Relaxed structures from a DFT study of the etch step (*N)2(*NH)SiF + CH2F2(g) → (*N)2SiF2 + *NH(CH2F) (CH2F2 breaking the Si-N back bond (to *NH)) on β-Si3N4(0001) with 6.0 NH2 and 6.0 NH per nm²

They can include metastable forms and reference structures, such as a clean host or a free molecule. Learned potentials proposed many of the starting structures, and made any amorphous part.

A slab (CF3H45N68Si45), relaxed in r2SCAN+rVV10 with the first 60 atoms held:
162
Lattice="13.1581 0 0 -6.5791 11.3953 0 0 0 25" pbc="T T F"
H 10.907 0.976 6
H 6.859 1.361 6
H 1.971 1.461 6
H 4.328 4.775 6
H 0.28 5.159 6
H 8.55 5.26 6
H -2.251 8.573 6
H 6.859 8.958 6
H 1.971 9.058 6
H 4.546 1.866 6.36
H -0.657 2.727 6.36
H 9.269 3.005 6.359
H -2.033 5.664 6.36
H 5.922 6.525 6.36
H 2.689 6.803 6.359
H 4.546 9.463 6.36
H -0.657 10.323 6.36
H -3.89 10.602 6.359
N 8.772 0 7.197
Si 10.487 0.212 7.197
Si 7.731 1.379 7.197
Si 1.52 2.207 7.197
N -0.203 2.392 7.197
N 4.609 2.426 7.197
N 8.752 2.779 7.197
N 2.193 3.798 7.197
Si 3.908 4.011 7.197
Si 1.152 5.177 7.197
Si 8.099 6.006 7.197
N -1.97 6.225 7.197
N 6.376 6.191 7.197
N 2.173 6.577 7.197
N -4.386 7.597 7.197
Si -2.672 7.809 7.197
Si 7.731 8.975 7.197
Si 1.52 9.804 7.197
N -0.203 9.989 7.197
N 4.609 10.023 7.197
N -4.406 10.375 7.197
N 4.386 0 8.649
N 10.985 1.02 8.649
N 1.97 1.372 8.649
N 6.783 1.406 8.649
Si 5.059 1.591 8.649
Si -1.152 2.42 8.649
Si 9.251 3.586 8.649
N -2.193 3.799 8.649
N 4.406 4.818 8.649
N 0.203 5.205 8.649
N 8.549 5.171 8.649
Si -1.52 5.389 8.649
Si 5.427 6.218 8.649
Si 2.672 7.384 8.649
N 4.386 7.597 8.649
N -2.173 8.617 8.649
N 1.97 8.969 8.649
N 6.782 9.003 8.649
Si 5.059 9.188 8.649
Si -1.152 10.017 8.649
Si -3.908 11.183 8.649
Si 10.497 0.186 10.111
Si 7.74 1.378 10.095
Si 1.511 2.193 10.137
N -0.232 2.392 10.108
N 4.614 2.417 10.087
N 8.756 2.786 10.091
N 2.178 3.792 10.139
Si 3.905 4 10.106
Si 1.158 5.189 10.118
Si 8.079 6.011 10.098
N -1.947 6.223 10.091
N 6.36 6.169 10.092
N 2.176 6.586 10.081
N -4.382 7.594 10.12
Si -2.665 7.805 10.102
Si 7.75 8.99 10.099
Si 1.501 9.802 10.101
N -0.221 9.992 10.094
N 4.636 10.015 10.091
N -4.392 10.393 10.096
N 2.203 11.391 10.126
N 6.804 1.393 11.542
Si 5.087 1.6 11.545
Si -1.265 2.396 11.485
Si 9.208 3.616 11.544
Si 2.713 7.415 11.508
N 1.95 8.962 11.542
Si 5.112 9.159 11.528
N 4.386 0.019 11.636
N 10.994 0.963 11.62
N 1.908 1.371 11.61
N 10.929 3.821 11.595
N 4.377 4.793 11.563
N 0.234 5.244 11.622
N 8.511 5.185 11.558
Si -1.509 5.42 11.556
Si 5.409 6.174 11.552
N 4.421 7.589 11.577
N -2.168 8.599 11.554
N 6.823 9.008 11.553
Si -1.176 10.014 11.553
Si -3.914 11.204 11.567
H 0.065 3.685 12.39
N 4.644 2.496 12.918
N 8.736 2.708 12.913
N -0.209 2.798 12.861
N 6.402 6.203 12.945
N -2.041 6.257 12.94
N 2.311 6.531 12.879
N -0.172 9.991 12.931
N 4.557 9.973 12.902
N -4.36 10.288 12.917
Si 7.719 1.333 13.01
Si 3.852 4.001 13.04
Si 8.094 6.014 13.022
Si -2.695 7.848 13.029
Si 7.735 8.973 13.031
Si 1.518 9.762 13.019
Si 10.456 0.113 13.071
Si 1.259 5.246 13.11
Si 1.504 2.023 13.204
N 2.13 3.742 13.237
N 8.764 7.589 13.193
N 2.17 11.356 13.164
H 4.331 1.859 13.641
H -2.505 5.644 13.609
H 3.011 6.59 13.613
H 6.044 6.864 13.633
H 4.252 9.33 13.628
H -0.524 10.63 13.64
H 9.348 2.856 13.705
H -3.807 10.492 13.741
F 0.523 0.846 13.885
H -1.188 4.247 14.039
C -0.979 3.188 14.054
H 11.29 2.585 14.158
F 2.649 1.5 14.276
N 6.751 1.291 14.436
N 4.296 4.898 14.446
N 8.654 5.157 14.429
N 2.058 8.93 14.428
N 6.73 8.919 14.435
N -2.222 8.69 14.454
N 10.887 0.726 14.61
H 6.123 2.055 14.633
H 8.194 4.279 14.629
H 5.274 5.068 14.627
N 0.499 5.623 14.601
H -0.261 6.29 14.581
H 1.735 7.991 14.615
H -1.243 8.864 14.619
H 6.161 9.739 14.594
H 11.843 0.725 14.936
F -0.219 2.948 15.203
H 7.197 0.94 15.269
H 3.79 4.649 15.284
H 0.352 4.911 15.297
H 8.659 5.737 15.258
H -2.707 8.428 15.299
H 7.248 8.695 15.275
H 2.082 9.484 15.272
H 10.211 0.651 15.351

A slab (CF3H45N68Si45), relaxed in r2SCAN+rVV10 with the first 60 atoms held:
162
Lattice="13.1581 0 0 -6.5791 11.3953 0 0 0 25" pbc="T T F"
H 10.907 0.976 6
H 6.859 1.361 6
H 1.971 1.461 6
H 4.328 4.775 6
H 0.28 5.159 6
H 8.55 5.26 6
H -2.251 8.573 6
H 6.859 8.958 6
H 1.971 9.058 6
H 4.546 1.866 6.36
H -0.657 2.727 6.36
H 9.269 3.005 6.359
H -2.033 5.664 6.36
H 5.922 6.525 6.36
H 2.689 6.803 6.359
H 4.546 9.463 6.36
H -0.657 10.323 6.36
H -3.89 10.602 6.359
N 8.772 0 7.197
Si 10.487 0.212 7.197
Si 7.731 1.379 7.197
Si 1.52 2.207 7.197
N -0.203 2.392 7.197
N 4.609 2.426 7.197
N 8.752 2.779 7.197
N 2.193 3.798 7.197
Si 3.908 4.011 7.197
Si 1.152 5.177 7.197
Si 8.099 6.006 7.197
N -1.97 6.225 7.197
N 6.376 6.191 7.197
N 2.173 6.577 7.197
N -4.386 7.597 7.197
Si -2.672 7.809 7.197
Si 7.731 8.975 7.197
Si 1.52 9.804 7.197
N -0.203 9.989 7.197
N 4.609 10.023 7.197
N -4.406 10.375 7.197
N 4.386 0 8.649
N 10.985 1.02 8.649
N 1.97 1.372 8.649
N 6.783 1.406 8.649
Si 5.059 1.591 8.649
Si -1.152 2.42 8.649
Si 9.251 3.586 8.649
N -2.193 3.799 8.649
N 4.406 4.818 8.649
N 0.203 5.205 8.649
N 8.549 5.171 8.649
Si -1.52 5.389 8.649
Si 5.427 6.218 8.649
Si 2.672 7.384 8.649
N 4.386 7.597 8.649
N -2.173 8.617 8.649
N 1.97 8.969 8.649
N 6.782 9.003 8.649
Si 5.059 9.188 8.649
Si -1.152 10.017 8.649
Si -3.908 11.183 8.649
Si 10.497 0.186 10.112
Si 7.74 1.376 10.095
Si 1.511 2.193 10.137
N -0.231 2.392 10.107
N 4.615 2.418 10.088
N 8.756 2.786 10.092
N 2.179 3.792 10.139
Si 3.905 4 10.105
Si 1.159 5.189 10.117
Si 8.079 6.013 10.097
N -1.946 6.225 10.09
N 6.359 6.169 10.093
N 2.175 6.587 10.084
N -4.381 7.595 10.119
Si -2.665 7.806 10.102
Si 7.75 8.99 10.099
Si 1.502 9.803 10.101
N -0.22 9.991 10.094
N 4.636 10.015 10.091
N -4.392 10.393 10.096
N 2.203 11.391 10.121
N 6.806 1.388 11.541
Si 5.091 1.6 11.546
Si -1.266 2.394 11.481
Si 9.208 3.619 11.541
Si 2.707 7.417 11.513
N 1.952 8.966 11.543
Si 5.112 9.16 11.528
N 4.388 0.02 11.639
N 10.99 0.966 11.619
N 1.908 1.371 11.61
N 10.93 3.822 11.589
N 4.374 4.796 11.563
N 0.232 5.239 11.619
N 8.515 5.19 11.558
Si -1.509 5.42 11.553
Si 5.406 6.176 11.552
N 4.418 7.59 11.582
N -2.168 8.6 11.554
N 6.823 9.004 11.552
Si -1.173 10.015 11.554
Si -3.912 11.204 11.567
H 0.049 3.685 12.41
N 4.653 2.5 12.919
N 8.729 2.72 12.912
N -0.219 2.791 12.868
N 6.4 6.202 12.945
N -2.042 6.257 12.937
N 2.294 6.535 12.885
N -0.167 9.986 12.931
N 4.57 9.98 12.902
N -4.361 10.288 12.917
Si 7.722 1.338 13.011
Si 3.852 4.001 13.04
Si 8.092 6.018 13.02
Si -2.694 7.849 13.029
Si 7.733 8.975 13.032
Si 1.525 9.77 13.022
Si 10.46 0.114 13.083
Si 1.254 5.239 13.108
Si 1.509 2.022 13.204
N 2.13 3.739 13.234
N 8.764 7.591 13.193
N 2.173 11.365 13.152
H 4.346 1.864 13.645
H -2.491 5.643 13.612
H 2.989 6.602 13.623
H 6.043 6.865 13.632
H 4.283 9.341 13.637
H -0.528 10.612 13.648
H 9.218 3.004 13.748
H -3.816 10.5 13.744
F 0.538 0.847 13.896
C -1.021 3.158 14.045
H -1.235 4.216 14.042
H 11.241 2.56 14.097
F 2.662 1.501 14.271
N 6.772 1.305 14.445
N 4.289 4.899 14.447
N 8.633 5.159 14.441
N 6.732 8.916 14.438
N 2.066 8.954 14.432
N -2.218 8.685 14.455
H 5.264 5.08 14.629
N 0.48 5.58 14.598
H -0.276 6.252 14.6
H -1.238 8.848 14.627
H 6.16 9.731 14.612
N 10.915 0.593 14.661
H 6.132 2.053 14.661
H 8.082 4.349 14.695
H 1.743 8.027 14.668
H 11.883 0.727 14.915
F -0.303 2.903 15.215
H 8.7 5.773 15.243
H 2.243 9.521 15.247
H 7.184 0.891 15.267
H 10.28 1.081 15.27
H 3.782 4.65 15.284
H 0.353 4.864 15.294
H -2.716 8.446 15.299
H 7.247 8.676 15.274

A slab (CF3H45N68Si45), relaxed in r2SCAN+rVV10 with the first 60 atoms held:
162
Lattice="13.1581 0 0 -6.5791 11.3953 0 0 0 25" pbc="T T F"
H 10.907 0.976 6
H 6.859 1.361 6
H 1.971 1.461 6
H 4.328 4.775 6
H 0.28 5.159 6
H 8.55 5.26 6
H -2.251 8.573 6
H 6.859 8.958 6
H 1.971 9.058 6
H 4.546 1.866 6.36
H -0.657 2.727 6.36
H 9.268 3.005 6.359
H -2.033 5.664 6.36
H 5.922 6.525 6.36
H 2.69 6.803 6.359
H 4.546 9.463 6.36
H -0.657 10.323 6.36
H -3.89 10.602 6.359
N 8.772 0 7.197
Si 10.487 0.212 7.197
Si 7.731 1.378 7.197
Si 1.52 2.207 7.197
N -0.203 2.392 7.197
N 4.609 2.426 7.197
N 8.752 2.779 7.197
N 2.193 3.798 7.197
Si 3.908 4.011 7.197
Si 1.152 5.177 7.197
Si 8.099 6.006 7.197
N -1.97 6.225 7.197
N 6.376 6.19 7.197
N 2.173 6.577 7.197
N -4.386 7.597 7.197
Si -2.672 7.809 7.197
Si 7.731 8.975 7.197
Si 1.52 9.804 7.197
N -0.203 9.989 7.197
N 4.609 10.023 7.197
N -4.406 10.375 7.197
N 4.386 0 8.649
N 10.985 1.02 8.649
N 1.97 1.372 8.649
N 6.782 1.406 8.649
Si 5.059 1.591 8.649
Si -1.152 2.42 8.649
Si 9.251 3.586 8.649
N -2.193 3.798 8.649
N 4.406 4.818 8.649
N 0.203 5.205 8.649
N 8.549 5.171 8.649
Si -1.52 5.39 8.649
Si 5.427 6.218 8.649
Si 2.672 7.384 8.649
N 4.386 7.597 8.649
N -2.173 8.617 8.649
N 1.97 8.969 8.649
N 6.782 9.003 8.649
Si 5.059 9.188 8.649
Si -1.152 10.017 8.649
Si -3.908 11.183 8.649
Si 10.478 0.194 10.105
Si 7.729 1.387 10.099
N 4.604 2.416 10.079
N 8.737 2.794 10.087
Si 3.911 4.007 10.093
Si 1.151 5.172 10.124
Si 8.092 6.019 10.091
N -1.922 6.227 10.099
N 6.38 6.21 10.067
N 2.166 6.58 10.08
N -4.37 7.598 10.116
Si -2.653 7.798 10.103
Si 7.744 8.978 10.092
Si 1.501 9.8 10.1
N -0.221 9.983 10.094
N 4.62 10.02 10.075
N -4.413 10.394 10.094
N 2.18 11.393 10.118
Si 1.512 2.191 10.185
N -0.234 2.371 10.157
N 2.196 3.789 10.161
Si 5.06 1.563 11.503
Si 9.196 3.628 11.536
N 4.45 4.838 11.51
Si 5.439 6.243 11.513
Si 2.69 7.407 11.509
N 1.941 8.964 11.549
N 6.803 8.991 11.535
Si 5.093 9.17 11.504
Si -1.167 9.991 11.55
N 10.948 0.963 11.589
N 6.776 1.421 11.553
Si -1.301 2.423 11.556
N 10.903 3.847 11.562
N 0.241 5.158 11.625
N 8.497 5.194 11.553
Si -1.486 5.396 11.563
N 4.4 7.605 11.563
N -2.176 8.596 11.558
Si -3.913 11.162 11.561
N -2.192 11.377 11.613
N 2.028 1.383 11.667
N 4.442 2.479 12.847
N 2.292 6.469 12.848
N 8.721 2.735 12.912
N -2.009 6.254 12.95
N 6.412 6.259 12.91
N -0.171 9.984 12.935
N 4.551 9.971 12.881
N -4.444 10.304 12.926
Si 7.725 1.357 13.008
Si 3.983 4.161 13.009
Si 8.097 6.024 13.018
Si -2.685 7.833 13.031
Si 7.708 8.949 13.016
Si 1.521 9.779 13.026
Si 10.46 0.117 13.07
Si 1.255 5.144 13.081
N 2.159 11.376 13.149
N -0.707 2.465 13.162
N -4.387 7.598 13.179
Si 2.447 2.032 13.268
N 2.319 3.777 13.272
H -0.202 1.652 13.473
H 9.417 2.826 13.65
H -2.496 5.642 13.606
H 6.069 6.939 13.588
H 4.245 9.327 13.603
H 4.919 2.096 13.667
H 2.846 6.694 13.665
H -3.87 10.493 13.74
H -0.62 10.484 13.693
H -1.177 4.308 13.941
F 3.311 0.946 14.193
C -1.065 3.274 14.203
N 6.717 1.452 14.418
F 1.254 1.688 14.36
N 8.63 5.216 14.432
N 2.054 8.95 14.432
N 6.705 8.855 14.422
N 4.557 4.847 14.452
N -2.228 8.688 14.456
H 8.445 4.249 14.631
H 5.485 5.209 14.581
N 0.582 5.562 14.616
H -0.242 6.151 14.583
H 6.051 9.603 14.6
N 10.958 0.429 14.686
H 1.664 8.061 14.713
H -1.251 8.75 14.698
H 6.6 2.368 14.833
F 10.712 3.073 14.833
H 11.953 0.382 14.865
H 6.886 0.777 15.149
H -0.439 3.108 15.073
H 10.598 1.241 15.163
H 2.335 9.518 15.218
H 4.025 4.704 15.294
H 0.469 4.852 15.32
H 8.783 5.763 15.263
H -2.793 8.5 15.271
H 7.208 8.616 15.266
